Relaxed structures from a DFT study of interstitial H near the interface of nitrided SiO2 on the polar faces of 4H-SiC

They can include metastable forms and reference structures, such as a clean host or a free molecule. Learned potentials proposed many of the starting structures, and made any amorphous part.

A periodic cell (C166H7N26O124Si244, charge +1), relaxed in HSE06:
567
Lattice="10.6704 11.089 0 -11.524 11.089 0 -0.4669 -0.38 26.8402" pbc="T T T"
C -3.536 11.787 0.558
C 7.559 11.794 0.559
C 3.278 7.293 0.704
C 0.202 7.943 0.694
C -9.494 13.148 0.728
C 1.602 13.15 0.73
C 2.863 18.378 0.699
C -0.217 19.038 0.677
C -0.967 2.938 0.816
C -4.758 6.515 0.765
C -1.396 14.023 0.819
C -5.203 17.609 0.772
C 1.212 5.057 0.884
N -2.725 8.783 0.911
N 8.361 8.794 0.915
N -5.692 9.563 0.892
N 5.398 9.57 0.893
N -0.555 10.967 0.919
N 10.541 10.966 0.917
N -6.523 12.459 0.947
N 4.577 12.467 0.949
C 0.798 16.141 0.877
N -1.85 5.821 1.031
N -8.647 10.248 0.961
N 2.445 10.25 0.964
N -4.44 14.683 0.997
N 6.669 14.696 0.994
N -7.333 15.371 0.999
N 3.769 15.372 0.997
N -2.325 16.917 0.977
Si -6.067 7.851 1.302
Si 5.005 7.863 1.304
Si -1.053 9.28 1.316
Si -3.994 10 1.277
Si 7.087 10.029 1.278
Si -1.796 12.204 1.33
Si 9.3 12.226 1.327
Si 1.578 19.646 1.345
Si -1.478 20.384 1.316
Si 0.764 3.331 1.443
Si 2.938 5.518 1.446
Si -3.051 7.073 1.425
Si 1.983 8.55 1.351
Si -6.959 10.752 1.386
Si 4.131 10.762 1.388
Si -9.947 11.415 1.377
Si 1.149 11.411 1.38
Si -4.856 12.967 1.372
Si 6.253 12.995 1.371
Si -7.77 13.674 1.386
Si 3.335 13.677 1.388
Si 0.344 14.413 1.449
Si 2.536 16.605 1.445
Si -2.321 4.135 1.452
Si -0.164 6.248 1.486
Si -2.785 15.125 1.491
Si -5.697 15.864 1.465
Si 5.42 15.866 1.456
Si -0.51 17.359 1.49
Si -3.557 18.237 1.474
C -6.107 7.771 3.212
C 4.99 7.773 3.214
C 1.989 8.496 3.244
C -0.973 9.237 3.224
C -3.971 10.028 3.2
C 7.124 10.031 3.201
C -1.843 12.221 3.228
C 9.255 12.222 3.227
C 1.56 19.583 3.237
C -1.401 20.325 3.219
C 0.744 3.332 3.307
C -2.268 4.086 3.315
C 2.879 5.564 3.31
C -0.122 6.287 3.334
C -3.121 7.056 3.295
C -6.959 10.73 3.267
C 4.138 10.734 3.268
C -9.948 11.467 3.262
C 1.149 11.468 3.265
C -4.817 12.941 3.258
C 6.282 12.945 3.257
C -7.814 13.678 3.275
C 3.284 13.68 3.276
C 0.318 14.421 3.307
C -2.695 15.182 3.32
C -5.672 15.916 3.321
C 5.427 15.917 3.318
C 2.453 16.653 3.307
C -0.564 17.372 3.317
C -3.545 18.14 3.306
Si 0.297 1.605 3.898
Si 2.45 3.829 3.927
Si -0.552 4.56 3.936
Si -3.541 5.328 3.937
Si 4.575 6.064 3.923
Si 1.586 6.787 3.923
Si -1.41 7.537 3.92
Si -4.4 8.296 3.875
Si 6.686 8.307 3.884
Si -7.389 9.003 3.878
Si 3.703 9.007 3.88
Si 0.719 9.737 3.888
Si -2.262 10.481 3.861
Si 8.834 10.491 3.859
Si -5.251 11.223 3.896
Si 5.844 11.233 3.896
Si -8.24 11.957 3.907
Si 2.857 11.958 3.909
Si -0.128 12.689 3.901
Si -3.123 13.428 3.911
Si 7.978 13.442 3.904
Si -6.104 14.173 3.916
Si 4.999 14.179 3.914
Si 2.029 14.917 3.929
Si -0.973 15.642 3.939
Si -3.981 16.413 3.947
Si 4.157 17.152 3.921
Si 1.167 17.876 3.919
Si -1.835 18.636 3.924
Si 0.294 20.83 3.885
C 0.298 1.606 5.785
C 2.445 3.834 5.806
C -0.551 4.568 5.811
C -3.543 5.324 5.812
C 4.578 6.063 5.803
C 1.585 6.791 5.808
C -1.412 7.537 5.801
C -4.406 8.282 5.778
C 6.692 8.282 5.78
C -7.391 9.002 5.779
C 3.708 9.003 5.782
C 0.724 9.736 5.781
C -2.264 10.479 5.762
C 8.834 10.479 5.76
C -5.251 11.225 5.79
C 5.846 11.227 5.791
C -8.237 11.961 5.795
C 2.86 11.962 5.797
C -0.13 12.696 5.786
C -3.115 13.44 5.793
C 7.983 13.439 5.792
C -6.094 14.181 5.798
C 5.003 14.182 5.797
C 2.018 14.923 5.805
C -0.978 15.658 5.807
C -3.97 16.413 5.814
C 4.15 17.152 5.801
C 1.154 17.878 5.8
C -1.838 18.625 5.799
C 0.297 20.824 5.777
Si 0.733 3.335 6.415
Si -2.266 4.084 6.413
Si 2.872 5.563 6.423
Si -0.131 6.303 6.417
Si -3.121 7.049 6.426
Si -6.105 7.783 6.425
Si 4.989 7.784 6.427
Si 2.005 8.512 6.43
Si -0.982 9.257 6.419
Si -3.971 9.997 6.414
Si 7.126 10.001 6.414
Si -6.959 10.727 6.42
Si 4.138 10.729 6.421
Si -9.945 11.459 6.404
Si 1.153 11.457 6.406
Si -1.836 12.195 6.402
Si 9.261 12.199 6.4
Si -4.822 12.946 6.425
Si 6.278 12.949 6.424
Si -7.8 13.688 6.419
Si 3.3 13.688 6.419
Si 0.309 14.422 6.416
Si -2.693 15.172 6.416
Si -5.678 15.911 6.432
Si 5.424 15.912 6.429
Si 2.448 16.651 6.421
Si -0.557 17.392 6.419
Si -3.548 18.139 6.428
Si 1.578 19.602 6.427
Si -1.408 20.349 6.418
C -1.409 1.103 8.274
C 0.735 3.336 8.292
C -2.272 4.089 8.281
C -5.251 4.822 8.313
C 2.877 5.562 8.297
C -0.135 6.309 8.29
C -3.118 7.045 8.314
C -6.107 7.778 8.312
C 4.991 7.778 8.313
C -9.094 8.51 8.32
C 2.004 8.511 8.324
C -0.98 9.261 8.308
C -3.972 9.994 8.303
C 7.125 9.995 8.303
C -6.96 10.726 8.312
C 4.138 10.727 8.313
C -9.942 11.453 8.28
C 1.156 11.453 8.281
C -1.836 12.192 8.275
C -4.819 12.951 8.309
C 6.278 12.952 8.309
C -7.792 13.692 8.292
C 3.305 13.693 8.292
C 0.308 14.426 8.292
C -2.698 15.178 8.281
C -5.678 15.91 8.314
C 2.449 16.652 8.294
C -0.562 17.398 8.288
C -3.544 18.134 8.314
C -1.407 20.349 8.306
Si -1.006 2.838 8.866
Si -3.967 3.593 8.938
Si 1.162 5.096 8.891
Si -1.83 5.805 8.935
Si -4.826 6.547 8.946
Si -2.686 8.772 8.942
Si 8.411 8.774 8.941
Si -5.678 9.495 8.948
Si 5.418 9.496 8.949
Si -11.642 10.984 8.936
Si -0.544 10.983 8.937
Si -3.539 11.717 8.936
Si 7.558 11.719 8.936
Si -6.529 12.454 8.941
Si 4.569 12.455 8.941
Si -9.49 13.167 8.888
Si 1.608 13.166 8.888
Si -1.432 13.926 8.867
Si -4.395 14.681 8.939
Si 0.736 16.185 8.891
Si -2.257 16.894 8.935
Si -5.254 17.636 8.947
Si -7.81 7.279 8.958
Si 3.286 7.279 8.96
Si 0.29 8.022 8.954
Si -8.669 10.235 8.955
Si 2.428 10.235 8.957
Si -7.382 15.416 8.952
Si 3.717 15.416 8.95
Si -0.136 19.111 8.953
C -1.013 2.835 10.712
C 1.165 5.109 10.749
C -9.478 13.156 10.745
C 1.619 13.156 10.745
C -1.44 13.925 10.712
C 0.738 16.198 10.747
C -3.96 3.598 10.829
C -1.826 5.801 10.833
C -4.823 6.545 10.838
C -2.684 8.781 10.832
C -5.684 9.484 10.845
C 5.413 9.484 10.845
C -11.633 10.993 10.837
C -0.536 10.993 10.838
C -3.537 11.723 10.829
C 7.561 11.723 10.828
C -6.532 12.455 10.832
C 4.565 12.456 10.832
C -4.386 14.687 10.828
C -2.253 16.89 10.831
C -5.25 17.634 10.838
C -3.11 19.869 10.83
C -7.818 7.27 10.86
C 3.279 7.27 10.862
C 0.278 8.018 10.859
C -8.675 10.229 10.862
C 2.422 10.229 10.864
C -7.378 15.418 10.856
C 3.72 15.418 10.855
C -0.149 19.107 10.856
Si 0.731 3.335 11.14
Si 0.305 14.424 11.14
Si -1.389 1.145 11.434
Si -2.232 4.064 11.436
Si -3.107 7.049 11.434
Si -1.816 12.234 11.435
Si -4.825 12.963 11.439
Si 6.272 12.963 11.439
Si -2.659 15.153 11.436
Si -3.534 18.138 11.434
Si -5.232 4.823 11.478
Si 2.843 5.541 11.491
Si -0.121 6.277 11.489
Si -6.112 7.752 11.492
Si 4.984 7.752 11.493
Si -9.114 8.496 11.483
Si 1.983 8.496 11.486
Si -0.98 9.282 11.475
Si -3.979 10.001 11.453
Si 7.118 10.001 11.452
Si -6.958 10.727 11.46
Si 4.138 10.727 11.46
Si -9.935 11.485 11.501
Si 1.162 11.485 11.503
Si -7.821 13.69 11.461
Si 3.277 13.691 11.461
Si -5.66 15.912 11.478
Si 2.417 16.63 11.489
Si -0.548 17.366 11.487
Si -1.407 20.371 11.473
C 0.733 3.33 12.863
C 0.307 14.419 12.862
C -1.371 1.173 13.33
C -3.098 7.061 13.296
C -3.99 10.012 13.336
C 7.108 10.012 13.335
C -6.962 10.714 13.347
C 4.136 10.713 13.348
C -1.798 12.262 13.33
C -4.842 12.976 13.305
C 6.256 12.976 13.305
C -3.525 18.15 13.295
C -2.194 4.05 13.351
C -5.191 4.833 13.39
C 2.824 5.503 13.426
C -0.129 6.253 13.439
C -6.13 7.722 13.411
C 4.967 7.722 13.412
C -9.131 8.486 13.365
C 1.966 8.486 13.368
C -0.987 9.315 13.382
C -7.837 13.703 13.367
C 3.26 13.704 13.366
C -2.621 15.141 13.351
C -5.618 15.922 13.39
C 2.397 16.592 13.423
C -0.556 17.342 13.437
C -1.413 20.404 13.379
C -9.933 11.508 13.486
C 1.164 11.508 13.487
Si 0.357 1.842 13.886
Si -2.691 2.359 13.92
Si 2.209 3.737 13.879
Si -0.374 4.383 13.891
Si -3.431 5.334 13.919
Si -7.415 8.984 13.921
Si 3.682 8.984 13.924
Si -2.297 10.557 13.94
Si 8.801 10.556 13.938
Si -5.271 11.253 13.941
Si 5.827 11.253 13.94
Si -0.069 12.931 13.886
Si -3.118 13.449 13.919
Si 1.783 14.826 13.878
Si -0.8 15.472 13.89
Si -3.859 16.423 13.917
Si -1.42 7.585 13.953
Si -4.399 8.266 13.964
Si 6.699 8.266 13.963
Si -8.19 11.98 14
Si 2.907 11.98 14.001
Si -6.104 14.219 13.987
Si 4.994 14.219 13.986
Si -1.847 18.674 13.95
Si -6.546 5.962 14.052
Si 4.551 5.962 14.053
Si 1.566 6.734 14.081
Si -10.381 9.745 14.06
Si 0.717 9.745 14.063
Si 1.139 17.824 14.075
C 0.733 3.3 15.175
C 0.307 14.39 15.175
H -4.385 8.262 15.444
H 6.714 8.263 15.443
O -3.13 5.458 15.529
O -7.614 8.946 15.542
O 3.484 8.944 15.545
O -3.563 16.548 15.528
O -2.709 2.191 15.558
O -2.551 10.744 15.573
O 8.548 10.74 15.571
O -7.884 12.064 15.622
O 3.214 12.064 15.622
O -3.136 13.284 15.557
O 4.554 5.677 15.693
N -1.588 7.781 15.665
N -5.226 11.507 15.682
N 5.873 11.505 15.681
N -6.151 14.198 15.747
N 4.947 14.196 15.747
O 4.123 16.763 15.691
N -2.017 18.871 15.662
N 0.736 9.431 15.807
N 0.308 20.52 15.804
N 1.634 6.801 15.859
N 1.207 17.892 15.851
Si -3.605 11.85 16.183
Si 7.494 11.845 16.183
H 0.716 3.271 16.263
Si -8.969 8.446 16.277
Si 2.13 8.444 16.282
Si -6.469 12.561 16.286
Si 4.63 12.559 16.285
H 0.29 14.361 16.262
Si -2.099 6.323 16.425
Si -2.528 17.413 16.421
O -0.728 5.45 16.692
Si -0.615 8.78 16.692
Si -6.506 15.588 16.732
Si 4.592 15.586 16.73
O -1.157 16.537 16.683
Si -1.043 19.868 16.689
Si 0.616 6.264 17.175
Si 0.187 17.352 17.162
O -4.965 5.179 17.702
O -2.862 6.768 17.747
O 0.033 7.689 17.717
O -5.391 16.267 17.707
O -3.287 17.855 17.747
O -0.396 18.774 17.712
O 2.583 8.447 17.81
O -8.518 8.45 17.806
O -1.31 9.702 17.823
O -3.61 11.963 17.762
O 7.489 11.951 17.762
O -7.591 15.026 17.841
O 3.51 15.022 17.842
O -1.735 20.789 17.823
O -6.622 12.611 17.902
O 4.48 12.607 17.901
Si -4.206 6.344 18.519
Si -4.632 17.433 18.52
O 1.164 5.665 18.603
O 0.737 16.749 18.587
O -5.119 7.671 18.698
O 5.981 7.67 18.703
O 0.288 0.661 18.83
O -0.133 11.75 18.829
Si -7.522 13.68 18.753
Si 3.581 13.675 18.753
O -9.005 13.084 18.966
O 2.098 13.081 18.966
Si -1.073 10.48 19.213
Si -1.5 21.566 19.214
Si -8.625 8.865 19.344
Si 2.473 8.86 19.35
O -5.058 10.336 19.31
O 6.038 10.332 19.32
Si -3.895 11.469 19.261
Si 7.204 11.463 19.264
O -9.019 10.431 19.389
O 2.082 10.427 19.391
Si -9.798 11.838 19.572
Si 1.305 11.835 19.572
Si -5.554 8.838 19.732
Si 5.543 8.834 19.74
O -2.514 10.844 19.772
O 8.582 10.831 19.775
O -3.641 5.799 19.925
O -4.062 16.893 19.927
Si 0.693 6.38 20.022
O -7.144 8.775 19.967
O 3.953 8.769 19.974
Si 0.276 17.467 20.004
O -0.941 6.206 20.124
O 1.436 7.842 20.082
O -4.106 12.81 20.135
O 7 12.807 20.132
O -1.357 17.29 20.133
O 1.011 18.93 20.073
O -6.902 13.879 20.224
O 4.204 13.872 20.223
O -0.373 9.83 20.564
O -0.796 20.915 20.562
Si -2.278 5.504 20.744
Si -2.7 16.592 20.743
O -2.156 3.877 20.851
O -2.586 14.966 20.855
O -4.884 8.466 21.145
O 6.213 8.457 21.154
O -10.107 11.97 21.171
O 0.997 11.969 21.171
Si -3.162 2.696 21.328
Si -3.601 13.788 21.329
O 1.206 5.675 21.396
O 0.814 16.747 21.363
Si -6.389 13.703 21.74
Si 4.723 13.686 21.736
Si -10.881 10.691 21.827
Si 0.215 10.693 21.827
O -4.968 14.471 21.887
O 6.138 14.459 21.889
O -2.517 6.107 22.216
O -3.473 10.415 22.163
O 7.624 10.407 22.167
O 5.032 12.148 22.164
O -6.079 12.167 22.173
O -2.942 17.193 22.22
O -2.439 1.827 22.492
Si -4.475 9.206 22.501
Si 6.62 9.203 22.507
O -2.879 12.925 22.499
O -0.561 0.047 22.784
O -9.825 9.93 22.797
O 1.264 9.929 22.802
O -0.987 11.159 22.777
O -7.511 14.218 22.767
O 3.601 14.189 22.768
Si 1.311 5.787 22.998
Si -2.544 11.422 22.999
Si 8.554 11.415 23.004
Si 0.923 16.852 22.959
O -5.75 9.82 23.273
O 5.345 9.81 23.282
O -3.742 8.149 23.43
O 7.355 8.145 23.441
O 1.864 4.381 23.538
Si -3.351 6.599 23.484
O 2.361 6.924 23.459
Si -6.226 11.329 23.546
Si 4.871 11.324 23.545
O 1.45 15.443 23.508
Si -3.778 17.687 23.483
O 1.938 18 23.452
O -4.685 5.704 23.685
O -5.101 16.785 23.71
O -0.48 17.165 23.706
O -0.071 6.116 23.757
O -7.783 11.301 23.891
O 3.311 11.306 23.879
Si 3.205 3.666 24.044
Si 2.794 14.744 24.034
Si -9.055 10.364 24.159
Si 2.042 10.367 24.158
O -2.891 11.117 24.571
O 8.196 11.106 24.572
O -6.501 7.32 24.701
O 4.595 7.313 24.72
O 4.22 4.677 24.805
Si -5.789 5.868 24.838
O -2.443 6.536 24.799
Si -8.095 7.524 24.795
Si 2.996 7.531 24.802
O -5.373 11.966 24.792
O 5.719 11.961 24.792
O 3.784 15.777 24.782
O -2.844 17.617 24.795
Si 5.306 5.864 24.852
O -8.543 9.05 24.926
O 2.568 9.063 24.932
Si -0.96 6.05 25.105
O -10.001 11.231 25.133
O 1.092 11.242 25.127
O -8.869 13.635 25.076
O 2.238 13.641 25.082
Si -1.341 17.149 25.05
O -0.043 2.17 25.231
O -0.453 13.299 25.229
O -2.816 2.366 25.366
O -3.239 13.462 25.37
O -1.112 4.473 25.488
Si -3.914 11.954 25.518
Si 7.18 11.958 25.517
O -1.575 15.593 25.539
Si 1.435 1.661 25.688
Si 1.02 12.756 25.691
Si -1.355 2.914 25.839
Si -1.778 13.997 25.841
O 2.537 6.722 26.141
O -0.295 7.141 26.144
O 2.115 17.804 26.136
O -0.714 18.223 26.123
O -4.98 5.873 26.229
O -5.378 16.968 26.239
H 0.785 4.683 26.635
H 0.382 15.771 26.629
H -2.859 16.507 26.795
